Relaxed crystal structures

PbAc4Se3 (I4/mmm), relaxed in r2SCAN+rVV10:
{"group": "I4/mmm", "cell": {"a": 6.461, "c": 12.902}, "sites": [["Pb", "2a", 0, 0, 0], ["Ac", "4c", 0, 0.5, 0], ["Ac", "4e", 0, 0, 0.2544], ["Se", "2b", 0, 0, 0.5], ["Se", "4d", 0, 0.5, 0.25]]}

Y4GaSe3 (Pm-3m), relaxed in r2SCAN+rVV10:
{"group": "Pm-3m", "cell": {"a": 5.776}, "sites": [["Y", "1a", 0, 0, 0], ["Y", "3c", 0, 0.5, 0.5], ["Ga", "1b", 0.5, 0.5, 0.5], ["Se", "3d", 0.5, 0, 0]]}

Y4AlSe3 (Pm-3m), relaxed in r2SCAN+rVV10:
{"group": "Pm-3m", "cell": {"a": 5.81}, "sites": [["Y", "1a", 0, 0, 0], ["Y", "3c", 0, 0.5, 0.5], ["Al", "1b", 0.5, 0.5, 0.5], ["Se", "3d", 0.5, 0, 0]]}

Sc4GeSe3 (R-3m), relaxed in r2SCAN+rVV10:
{"group": "R-3m", "cell": {"a": 3.86, "c": 38.03}, "sites": [["Ge", "3a", 0, 0, 0], ["Sc", "6c", 0, 0, 0.1264], ["Sc", "6c", 0, 0, 0.3724], ["Se", "6c", 0, 0, 0.2491], ["Se", "3b", 0, 0, 0.5]]}
